Relaxed structures: amorphous W58B29Fe13

A learned potential made each cell by melting and quenching, and DFT then relaxed it at 0 K.

A cell of the glass, with its volume free (B28Fe13W57), relaxed in r2SCAN:
98
Lattice="10.7408 0 0 0 10.7408 0 0 0 10.7408" pbc="T T T"
W 2.587 0.545 0.121
B 3.796 2.581 0.392
B 0.57 6.694 0.353
W 8.593 7.028 0.506
Fe 9.628 1.959 0.598
W 2.106 5.031 0.597
W 0.697 8.922 0.748
B 3.94 6.562 0.809
Fe 3.794 9.096 1.041
W 5.047 0.897 1.323
W 8.286 3.891 1.288
W 6.859 9.306 1.253
Fe 4.282 4.336 1.413
B 0.573 1.496 1.511
W 6.345 5.734 1.469
W 9.43 10.43 1.769
Fe 0.357 3.554 2.005
W 2.597 2.292 2.248
B 6.072 3.392 2.165
W 7.359 1.351 2.412
W 0.003 6.217 2.415
B 3.219 10.716 2.366
B 8.362 5.78 2.64
W 4.699 7.301 2.819
Fe 1.101 0.102 2.872
B 0.136 8.889 2.906
W 8.731 7.969 3.023
B 9.385 4.445 3.202
W 2.293 4.899 3.276
W 2.48 8.692 3.331
B 7.634 9.909 3.421
W 9.696 2.128 3.473
B 6.593 8.365 3.547
W 5.191 10.089 3.529
Fe 7.423 3.909 3.643
B 0.168 4.295 3.899
W 4.853 4.63 3.894
B 1.463 6.742 3.956
W 5.562 2.103 4.171
B 3.31 2.965 4.267
B 9.373 6.147 4.428
W 9.765 10.255 4.43
W 2.998 0.734 4.558
W 7.113 6.356 4.575
Fe 1.272 2.841 4.677
B 0.721 0.931 4.835
Fe 7.514 0.525 4.979
W 10.668 7.856 5.022
B 7.727 2.492 5.251
B 3.561 9.283 5.257
B 2.804 4.202 5.419
W 3.054 6.934 5.393
Fe 5.29 8.164 5.371
W 9.278 4.084 5.48
B 5.1 6.094 5.52
W 7.645 8.809 5.742
W 0.878 5.314 5.838
W 1.491 9.869 6.047
W 6.428 4.236 6.13
W 5.203 10.697 6.22
W 9.757 1.549 6.302
B 6.426 1.832 6.294
W 4.156 2.608 6.347
W 8.913 6.49 6.812
Fe 3.87 4.935 7.03
W 1.31 2.751 7.163
W 9.778 9.392 7.293
W 1.172 7.477 7.424
B 5.978 9.003 7.42
W 5.894 6.721 7.485
W 3.704 8.727 7.578
W 7.518 0.103 7.716
W 7.804 2.884 7.862
W 3.27 0.573 8.008
Fe 9.926 4.277 8.044
B 3.266 6.607 8.02
Fe 5.622 1.776 8.268
B 5.637 4.046 8.251
W 1.607 5.094 8.67
W 7.611 8.244 8.769
W 10.032 1.5 8.905
W 1.083 9.857 8.915
B 1.488 1.394 8.99
W 3.359 3.072 9.021
W 10.188 7.222 9.215
W 7.63 5.355 9.273
B 3.264 9.519 9.624
W 5.383 10.168 9.56
W 4.467 5.445 9.656
B 8.533 3.211 9.901
B 4.56 1.472 9.964
W 2.445 7.492 9.992
W 9.256 9.872 9.991
W 7.472 1.1 10.354
W 6.023 3.323 10.442
W 5.65 7.618 10.437
Fe 1.137 2.74 10.5
W 10.246 4.746 10.495

A cell of the glass, with its volume free (B30Fe13W59), relaxed in r2SCAN:
102
Lattice="10.8828 0 0 0 10.8828 0 0 0 10.8828" pbc="T T T"
W 2.847 1.596 0.015
W 10.866 2.436 0.247
B 7.758 10.864 0.178
W 8.182 2.384 0.448
B 6.349 5.678 0.371
W 1.864 9.615 0.429
W 9.919 9.652 0.55
W 5.611 0.742 0.962
W 4.422 8.974 1.112
B 3.501 3.326 1.224
B 6.038 7.427 1.16
W 0.383 4.93 1.271
Fe 7.004 9.369 1.35
B 9.414 6.409 1.446
B 1.821 2.989 1.486
B 3.44 0.084 1.594
W 4.33 6.037 1.606
B 6.171 4.504 1.696
Fe 1.2 0.72 1.795
B 2.739 7.798 1.875
W 0.527 7.659 1.968
B 4.77 3.633 2.223
W 9.158 3.842 2.344
W 9.445 0.817 2.378
W 7.389 6.118 2.446
B 0.139 9.871 2.526
W 6.736 2.535 2.668
W 8.902 8.573 2.791
W 3.399 1.822 2.997
W 2.669 4.453 3.043
B 1.101 5.959 3.203
W 2.416 9.623 3.19
Fe 4.816 10.405 3.22
W 0.562 2.713 3.357
W 7.196 10.862 3.412
W 5.809 7.918 3.488
W 9.818 6.02 3.781
W 2.979 7.028 3.921
W 5.159 4.823 4.012
W 0.462 0.146 4.5
B 9.983 3.888 4.548
W 0.134 8.283 4.528
W 8.884 1.999 4.757
W 7.637 4.485 4.802
B 4.164 8.938 4.795
B 1.916 1.667 4.903
W 5.827 1.94 5.023
Fe 8.947 10.052 4.956
W 1.035 5.152 5.226
W 3.604 0.194 5.299
W 7.983 7.41 5.311
B 3.383 5.193 5.406
W 6.179 9.786 5.556
W 3.277 2.994 5.819
W 4.874 7.009 5.918
Fe 0.408 2.671 6.035
B 10.089 6.805 6.003
W 2.207 8.749 6.029
B 2.576 6.518 6.209
B 10.124 0.878 6.337
Fe 5.316 4.384 6.598
W 9.651 4.647 6.645
Fe 7.974 0.573 6.702
B 7.024 5.827 6.667
B 8.085 9.26 6.822
W 10.435 9.51 6.923
W 1.666 0.416 7.063
W 7.446 3.148 7.094
W 5.175 1.006 7.373
Fe 0.713 6.955 7.368
W 4.316 9.242 7.495
Fe 2.146 4.787 7.55
B 6.686 10.148 7.77
W 6.62 7.854 7.886
W 9.037 6.905 8.078
Fe 3.233 6.95 8.188
W 9.562 2.036 8.318
W 1.254 2.572 8.499
W 3.763 2.956 8.542
B 5.893 3.207 8.616
B 8.697 4.395 8.681
Fe 1.75 8.881 8.666
W 6.688 5.371 8.914
B 10.571 8.668 8.881
Fe 3.182 0.029 9.042
B 1.53 6.069 9.067
W 8.552 9.685 9.059
W 7.06 1.178 9.218
W 10.796 4.652 9.332
W 0.395 0.086 9.496
B 7.473 3.359 9.462
B 4.795 1.204 9.765
B 3.591 8.906 9.774
W 5.767 9.79 9.803
W 5.057 7.082 10.002
B 9.25 0.714 10.275
W 10.558 7.14 10.366
W 2.491 4.412 10.473
W 7.844 7.478 10.742
W 5.39 3.353 10.836
Fe 8.582 4.939 10.795
W 2.443 7.062 10.753

A cell of the glass, with its volume free (B28Fe13W57), relaxed in r2SCAN:
98
Lattice="10.7416 0 0 0 10.7416 0 0 0 10.7416" pbc="T T T"
W 4.713 2.903 0.048
Fe 6.039 7.355 0.162
W 9.001 1.468 0.431
W 8.545 4.223 0.378
W 9.826 9.436 0.456
W 0.88 0.816 0.592
Fe 1.19 7.871 0.716
W 7.131 10.249 0.782
B 7.938 6.472 0.932
B 2.361 9.644 0.854
W 2.185 3.075 0.98
B 3.796 4.726 1.069
B 10.567 2.886 1.158
B 7.99 8.262 1.25
W 4.677 9.432 1.192
W 5.968 5.042 1.383
W 3.753 7.014 1.37
W 0.201 5.008 1.721
W 6.743 2.482 1.861
B 2.38 5.18 1.938
B 9.938 0.315 2.25
W 3.135 0.489 2.397
B 8.114 0.767 2.445
W 9.689 7.268 2.394
Fe 0.796 1.913 2.826
W 6.471 7.35 2.769
W 0.939 9.61 2.849
Fe 5.853 0.296 2.888
W 4.058 2.993 2.856
W 8.22 5.104 2.927
W 9.231 2.696 3.038
W 1.58 6.908 3.198
W 8.467 9.436 3.221
W 4.112 5.572 3.497
W 3.919 8.564 3.714
Fe 1.889 4.079 3.846
W 6.302 3.796 4.222
Fe 10.108 0.118 4.397
W 10.511 5.325 4.54
B 2.66 10.189 4.453
B 0.097 3.103 4.614
W 7.543 1.264 4.684
W 6.222 9.276 4.693
B 1.949 8.547 4.775
W 4.512 0.853 4.943
W 1.747 1.422 4.943
W 7.96 6.796 5
B 1.115 10.002 5.287
B 9.857 1.796 5.394
W 10.531 8.001 5.357
W 5.238 6.729 5.617
W 3.669 3.563 5.739
W 8.733 3.719 5.654
W 2.486 6.398 5.667
B 5.832 2.434 5.993
W 8.493 9.511 6.106
B 9.48 5.795 6.422
B 6.777 8.148 6.551
B 8.681 1.076 6.692
Fe 4.431 9.304 6.704
W 0.55 3.131 6.803
W 6.303 4.635 6.79
W 6.384 0.228 6.89
B 2.103 4.6 6.944
W 10.73 0.179 7.027
W 1.85 8.552 7.183
B 3.781 7.361 7.285
W 2.594 0.938 7.369
Fe 7.341 2.443 7.562
W 0.539 5.996 7.704
Fe 8.384 6.937 7.659
B 7.422 8.845 7.995
W 4.854 2.556 8.073
W 3.843 5.32 8.092
B 4.596 0.322 8.16
W 8.789 4.53 8.304
W 5.921 7.062 8.342
Fe 9.506 2.087 8.389
W 10.008 8.713 8.409
B 3.429 9.858 8.415
B 0.788 1.523 8.755
W 2.445 3.18 8.822
W 8.132 0.04 8.921
B 5.88 0.972 9.242
B 1.182 7.527 9.256
Fe 6.245 4.715 9.368
W 5.65 9.509 9.351
W 1.425 9.864 9.428
B 10.273 0.306 9.45
W 3.464 7.919 9.562
W 0.124 3.627 9.814
B 7.717 6.08 9.822
Fe 7.109 2.492 9.9
Fe 7.961 8.177 9.867
W 3.514 0.586 10.207
W 10.01 6.517 10.194
W 2.12 5.584 10.306
B 4.541 5.746 10.297

A cell of the glass, with its volume free (B30Fe13W59), relaxed in r2SCAN:
102
Lattice="10.8857 0 0 0 10.8857 0 0 0 10.8857" pbc="T T T"
B 9.547 0.902 0.088
W 0.464 2.412 0.258
W 0.16 10.108 0.301
W 9.664 7.807 0.628
B 9.907 4.271 0.668
Fe 4.447 3.666 0.845
Fe 5.666 5.675 0.974
W 6.096 1.363 1.054
W 3.019 5.838 1.108
W 6.941 7.832 1.136
W 8.513 2.706 1.191
W 8.147 10.451 1.211
W 2.132 0.437 1.483
Fe 2.902 8.64 1.548
Fe 2.321 3.303 1.646
W 5.156 9.752 1.67
B 4.64 7.48 1.851
W 10.277 0.815 2.345
W 8.853 5.7 2.426
W 0.532 6.618 2.46
W 10.838 3.671 2.62
W 4.003 1.845 2.682
W 6.419 3.733 2.651
B 1.966 4.859 2.884
B 6.85 0.108 2.993
B 3.495 10.491 2.986
W 9.386 8.583 3.092
B 0.553 9.979 3.129
B 2.119 9.475 3.159
B 6.262 1.652 3.334
B 8.59 3.778 3.302
W 5.782 6.38 3.431
Fe 6.757 8.953 3.543
B 8.444 10.565 3.468
Fe 3.095 6.402 3.83
B 7.808 7.103 3.852
W 3.984 8.611 4.039
Fe 5.139 0.081 4.094
B 10.823 1.873 4.234
W 8.401 1.897 4.29
W 1.909 3.002 4.361
W 4.298 4.269 4.355
Fe 1.101 5.447 4.693
W 0.943 8.33 4.723
W 2.157 0.23 4.783
B 3.808 1.821 4.885
W 10.15 10.612 4.902
W 7.427 4.897 4.995
W 9.7 6.659 5.017
W 10.031 3.922 5.127
W 5.908 2.352 5.385
W 7.269 10.455 5.543
B 5.364 9.039 5.623
W 7.287 7.727 5.979
W 4.984 6.589 6.126
W 4.465 0.148 6.406
W 0.389 1.661 6.425
B 1.101 3.809 6.374
B 0.896 9.966 6.462
B 5.061 4.315 6.558
W 2.785 5.346 6.554
W 2.875 8.673 6.569
W 3.238 2.748 6.793
W 9.727 8.612 6.896
W 8.276 2.604 6.993
B 9.001 4.764 7.006
Fe 9.072 0.256 7.196
W 0.163 5.775 7.156
B 10.404 3.578 7.341
B 8.766 6.498 7.333
B 7.647 9.428 7.605
W 6.941 5.09 7.81
Fe 6.731 0.408 7.917
W 2.304 0.534 7.91
W 5.305 8.96 7.897
W 5.661 2.611 8.017
B 3.781 7.047 8.03
B 5.492 6.746 8.42
B 4.675 0.341 8.748
W 1.424 3.586 8.657
W 0.832 9.36 8.657
W 10.501 1.287 8.931
B 2.836 8.246 8.892
W 4.241 4.798 8.97
Fe 2.069 6.179 8.971
W 7.536 7.629 8.997
W 10.208 6.995 9.204
W 9.483 3.858 9.384
W 8.971 9.885 9.477
Fe 7.917 1.476 9.721
B 5.744 1.33 9.783
B 6.135 5.914 9.822
B 1.553 0.597 10.061
W 3.483 2.019 10.076
W 6.245 10.027 10.133
W 6.477 3.595 10.304
W 3.268 10.014 10.254
W 4.566 7.59 10.371
B 2.6 4.085 10.555
Fe 0.668 5.101 10.812
W 8.198 5.609 10.763
W 1.424 7.695 10.783

A cell of the glass, with its volume free (B28Fe13W57), relaxed in r2SCAN:
98
Lattice="10.7378 0 0 0 10.7378 0 0 0 10.7378" pbc="T T T"
W 8.019 6.918 0.123
W 4.844 2.57 0.209
W 9.829 4.34 0.241
W 1.003 6.215 0.157
B 9.504 8.715 0.756
Fe 1.066 8.997 0.807
W 1.991 0.931 0.856
W 5.196 8.508 0.895
W 9.456 0.753 1.055
B 3.047 9.569 1.142
W 2.491 3.653 1.204
B 0.213 2.604 1.429
W 6.955 4.359 1.54
B 4.692 4.475 1.451
W 3.324 6.146 1.771
W 7.525 9.547 2.018
W 4.625 0.195 2.061
W 6.946 1.587 2.117
B 8.99 7.663 2.079
Fe 8.929 5.604 2.325
B 3.122 1.793 2.55
W 0.603 4.895 2.608
W 6.718 7.043 2.664
W 10.169 9.576 2.69
Fe 4.819 2.874 2.829
Fe 3.507 8.403 2.885
W 9.241 2.898 2.951
W 1.176 7.501 2.991
Fe 1.249 2.238 3.098
B 5.454 9.076 3.112
W 1.912 10.374 3.249
B 8.624 0.508 3.314
B 6.67 3.317 3.579
W 5.14 5.264 3.738
Fe 6.374 0.033 3.957
W 2.779 4.053 4.183
B 3.008 6.446 4.207
W 9.603 7.048 4.169
B 6.721 8.744 4.208
B 9.807 4.787 4.292
B 0.371 3.548 4.372
Fe 7.772 4.753 4.435
W 10.515 0.918 4.595
Fe 3.601 1.667 4.56
B 0.164 9.091 4.698
Fe 4.013 10.163 4.845
W 4.785 7.807 4.923
W 7.677 1.832 5.015
W 8.606 9.516 4.972
B 1.764 2.154 5.202
B 1.996 0.399 5.462
W 1.095 5.64 5.455
W 7.212 6.977 5.511
W 2.096 8.281 5.483
B 5.531 1.039 5.574
W 5.412 3.361 5.626
Fe 9.685 3.242 5.824
B 0.985 3.489 6.02
Fe 9.039 5.427 6.422
W 3.895 5.893 6.413
W 6.195 9.711 6.381
B 7.396 3.807 6.633
Fe 10.329 7.445 6.576
B 9.206 1.315 6.745
W 3.035 3.45 6.888
W 10.61 9.848 6.856
B 2.107 10.265 6.931
B 8.284 10.478 6.953
B 5.566 7.431 7.079
W 3.899 0.924 7.172
W 0.779 1.584 7.233
W 3.781 8.862 7.523
W 6.826 1.543 7.573
W 8.286 8.286 7.749
W 0.679 4.424 8.05
W 6.903 5.853 8.042
W 1.687 7.034 8.004
W 8.836 3.388 8.31
B 7.199 10.179 8.415
B 5.459 10.562 8.389
W 5.537 3.633 8.477
B 4.501 6.739 8.453
W 9.197 0.456 8.871
W 9.547 6.052 8.908
W 5.94 8.384 9.125
W 1.528 10.373 9.089
W 2.751 2.393 9.284
W 10.503 8.413 9.422
W 3.151 5.121 9.468
W 0.162 2.154 9.933
B 7.641 4.769 9.929
W 3.966 10.593 9.998
B 1.293 4.081 10.117
W 3.114 7.884 10.077
Fe 8.133 9.328 10.178
W 6.487 0.273 10.468
W 7.831 2.492 10.518
W 5.46 5.941 10.535

A cell of the glass, with its volume free (B30Fe13W59), relaxed in r2SCAN:
102
Lattice="10.8715 0 0 0 10.8715 0 0 0 10.8715" pbc="T T T"
W 5.803 1.827 0.021
W 5.438 9.531 0.193
W 3.187 0.913 0.365
B 1.548 5.811 0.662
B 9.641 9.327 0.715
W 2.746 3.856 0.936
W 10.57 4.433 0.935
W 7.713 10.578 0.899
W 0.045 7.429 1.015
Fe 7.824 8.118 1.094
W 5.82 6.662 1.253
B 4.02 7.975 1.28
W 0.492 1.856 1.657
B 8.254 4.556 1.768
B 4.397 5.104 1.837
W 0.691 10.055 1.832
W 8.539 2.202 1.887
B 2.15 7.924 1.974
W 5.656 0.74 2.343
W 5.976 3.543 2.278
W 3.442 9.825 2.469
W 9.211 6.293 2.72
W 3.015 1.836 2.82
B 1.496 3.622 2.804
W 1.29 5.883 2.916
W 5.964 8.775 2.909
B 7.937 0.252 2.968
W 9.068 9.101 2.998
Fe 10.295 3.704 3.319
W 3.771 7.047 3.339
Fe 5.965 5.91 3.623
W 3.559 4.357 3.782
B 4.925 2.358 3.891
W 9.925 0.91 3.976
W 7.923 4.442 4.016
Fe 1.643 8.447 3.954
B 0.066 9.704 4.043
W 7.173 1.8 4.385
W 1.779 0.228 4.514
B 3.726 8.992 4.573
Fe 7.248 10.11 4.628
W 4.573 0.168 4.661
B 10.407 8.044 4.709
W 1.243 2.992 4.976
W 8.131 7.345 5.013
B 3.567 2.388 5.083
W 10.329 5.483 5.135
B 4.638 5.762 5.315
B 0.862 7.151 5.381
Fe 9.38 2.86 5.495
W 5.601 3.62 5.634
B 6.504 5.828 5.618
W 5.613 7.97 5.618
Fe 9.545 9.824 5.586
W 3.036 7.234 5.999
B 8.59 0.889 6.15
B 7.529 2.414 6.538
W 0.977 9.279 6.486
Fe 3.615 9.751 6.619
W 6.028 0.613 6.694
W 0.098 1.221 6.658
Fe 2.883 1.284 6.652
W 3.059 4.193 6.735
W 8.067 4.645 6.718
W 7.634 9.398 6.96
B 4.481 2.311 7.169
Fe 1.093 6.231 7.215
W 9.922 7.704 7.158
W 10.774 4.066 7.469
W 5.27 5.712 7.577
B 1.625 2.57 7.659
B 3.023 6.248 8.037
W 7.563 6.914 8.006
Fe 9.711 10.488 7.952
W 6.229 2.899 8.325
Fe 2.598 8.363 8.331
W 8.952 2.273 8.381
W 5.463 8.693 8.351
W 1.748 0.145 8.589
B 8.822 4.906 8.744
W 4.423 0.297 8.834
B 6.987 4.948 8.893
B 3.73 4.988 8.927
W 7.159 0.209 9.085
W 3.452 2.773 9.159
Fe 10.38 6.399 9.355
W 1.644 5.013 9.47
W 0.206 8.945 9.606
B 10.051 4.07 9.667
W 8.349 8.763 9.652
W 0.834 2.413 9.823
W 4.115 7.024 9.994
B 1.593 7.135 10.22
B 6.477 7.575 10.167
W 9.919 0.335 10.337
W 5.173 4.588 10.529
B 8.106 1.574 10.595
W 7.777 3.715 10.62
W 8.331 6.118 10.726
B 1.188 0.196 10.766
B 9.689 2.535 10.758
W 2.617 9.153 10.773
